Relaxed point defects in CoGaNb4 (P4/mcc)

Each is one defect in a periodic cell, named by the atoms that it adds and removes. Nearby atoms may have rearranged, and its site needn't be the most stable one. Unless it was free, the lattice is the bulk crystal's, which may come from another functional.

One Nb vacancy (Co8Ga8Nb31), relaxed in r2SCAN:
47
Lattice="0 0 10.1156 -6.2234 -6.2234 -5.0578 6.2234 -6.2234 5.0578" pbc="T T T"
Nb -4.171 -7.108 -2.542
Ga -3.108 -9.321 -1.264
Nb -0.895 -10.427 -0.026
Nb -2.076 -7.107 0.015
Nb -4.179 -5.298 -0.02
Nb -0.925 -4.145 -0.017
Co -0.007 -0.026 1.248
Ga -3.097 -9.325 1.259
Co -0.035 -6.183 1.282
Ga -3.119 -3.128 1.308
Nb 0.888 -10.385 2.499
Nb -0.88 -8.278 2.526
Nb -4.164 -7.113 2.513
Nb 2.052 -7.129 2.512
Nb 0.904 -4.156 2.513
Nb -2.06 -5.271 2.572
Nb -0.953 -2.103 2.566
Co -0.004 -12.43 3.777
Ga -3.095 -9.327 3.789
Ga 3.09 -9.341 3.763
Co 0.021 -6.221 3.808
Nb -0.881 -10.367 5.047
Nb 4.143 -7.16 5.049
Nb -4.133 -5.349 5.014
Nb -0.906 -4.153 5.041
Nb 0.896 -2.057 5.049
Nb 0.917 -8.265 5.063
Nb -2.047 -7.106 5.067
Nb 2.087 -5.316 5.064
Ga -3.086 -9.322 6.327
Co 0.037 -6.223 6.331
Nb 0.927 -10.406 7.594
Nb -0.856 -8.303 7.629
Nb 2.085 -7.186 7.64
Nb -2.019 -5.322 7.591
Nb 4.139 -5.34 7.553
Nb 0.92 -4.175 7.598
Nb -0.922 -2.079 7.574
Co -0.021 -0.037 8.843
Co 0.022 -6.219 8.86
Nb 4.179 -7.133 10.066
Nb 2.063 -5.337 10.127
Nb 0.902 -2.075 10.117
Ga 0.853 -8.222 10.166
Ga 3.102 -9.336 11.274
Co 6.197 -6.217 11.373
Nb 4.14 -5.331 12.646

One Co vacancy (Co7Ga8Nb32), relaxed in r2SCAN:
47
Lattice="0 0 10.1156 -6.2234 -6.2234 -5.0578 6.2234 -6.2234 5.0578" pbc="T T T"
Nb -4.255 -7.09 -2.525
Ga -3.095 -9.318 -1.264
Nb -0.867 -10.479 -0.004
Nb -2.054 -7.122 0.016
Nb -4.141 -5.303 0.034
Nb -0.885 -4.138 -0.019
Co 0 -6.223 1.264
Ga -3.071 -3.071 1.264
Nb 0.867 -10.479 2.533
Nb -0.885 -8.309 2.547
Nb -4.141 -7.143 2.495
Nb 2.054 -7.122 2.513
Nb -2.054 -5.325 2.513
Nb 0.885 -4.138 2.547
Nb -0.867 -1.968 2.533
Ga 3.095 -9.318 3.793
Co 0 -6.223 3.793
Ga -3.095 -3.129 3.793
Co 0 0 3.876
Nb -2.086 -7.109 5.039
Nb 2.086 -5.338 5.039
Nb -0.92 -10.364 5.092
Nb 0.898 -8.277 5.074
Nb 4.255 -7.09 5.054
Nb -4.255 -5.357 5.054
Nb -0.898 -4.17 5.074
Nb 0.92 -2.083 5.092
Co 0 -6.223 6.322
Ga -3.152 -3.152 6.322
Ga 3.152 -3.152 6.322
Co 0 0 6.322
Nb 0.92 -10.364 7.553
Nb -0.898 -8.277 7.571
Nb 2.086 -7.109 7.605
Nb 4.255 -5.357 7.591
Nb -2.086 -5.338 7.605
Nb 0.898 -4.17 7.571
Nb -0.92 -2.083 7.553
Co 0 0 8.769
Co 0 -6.223 8.851
Ga 3.095 -3.129 8.851
Nb 0.885 -8.309 10.097
Nb 4.141 -7.143 10.15
Nb 2.054 -5.325 10.132
Nb 0.867 -1.968 10.112
Ga 3.071 -3.071 11.38
Nb 4.141 -5.303 12.61

One Ga vacancy (Co8Ga7Nb32), relaxed in r2SCAN:
47
Lattice="0 0 10.1156 -6.2234 -6.2234 -5.0578 6.2234 -6.2234 5.0578" pbc="T T T"
Nb -4.161 -7.115 -2.531
Ga -3.112 -3.112 -1.307
Nb -0.891 -10.384 0.002
Nb -2.063 -7.117 -0.007
Nb -4.165 -5.319 0.001
Nb -0.904 -4.165 0.001
Co -6.22 -6.22 1.264
Co -0.003 -6.22 1.264
Ga -3.112 -3.112 1.264
Co -0.003 -0.003 1.264
Nb 0.94 -10.364 2.496
Nb -0.891 -8.286 2.527
Nb 2.083 -7.163 2.496
Nb -4.161 -7.117 2.536
Nb -2.059 -5.319 2.528
Nb 0.893 -4.161 2.536
Nb -0.904 -2.059 2.528
Co 0.007 -6.216 3.793
Ga -3.112 -3.112 3.836
Ga 3.112 -3.112 3.793
Nb -0.893 -10.384 5.051
Nb 0.904 -8.282 5.059
Nb -2.063 -7.115 5.06
Nb 4.165 -7.127 5.059
Nb -4.141 -5.284 5.091
Nb 2.063 -5.33 5.051
Nb -0.94 -4.141 5.091
Nb 0.891 -2.063 5.06
Co 0.003 -6.227 6.322
Ga 3.112 -3.112 6.322
Nb 0.904 -10.388 7.586
Nb -0.893 -8.286 7.594
Nb 2.059 -7.127 7.586
Nb -2.083 -5.284 7.554
Nb 4.161 -5.33 7.594
Nb 0.891 -4.161 7.585
Nb -0.94 -2.083 7.554
Co -0.007 -6.231 8.851
Co 6.216 -6.216 8.851
Ga 3.112 -3.112 8.851
Co 0.007 -0.007 8.851
Nb 0.94 -8.306 10.149
Nb 4.141 -7.163 10.149
Nb 2.063 -5.332 10.117
Nb 0.893 -2.063 10.108
Ga 3.112 -3.112 11.38
Nb 4.161 -5.332 12.643
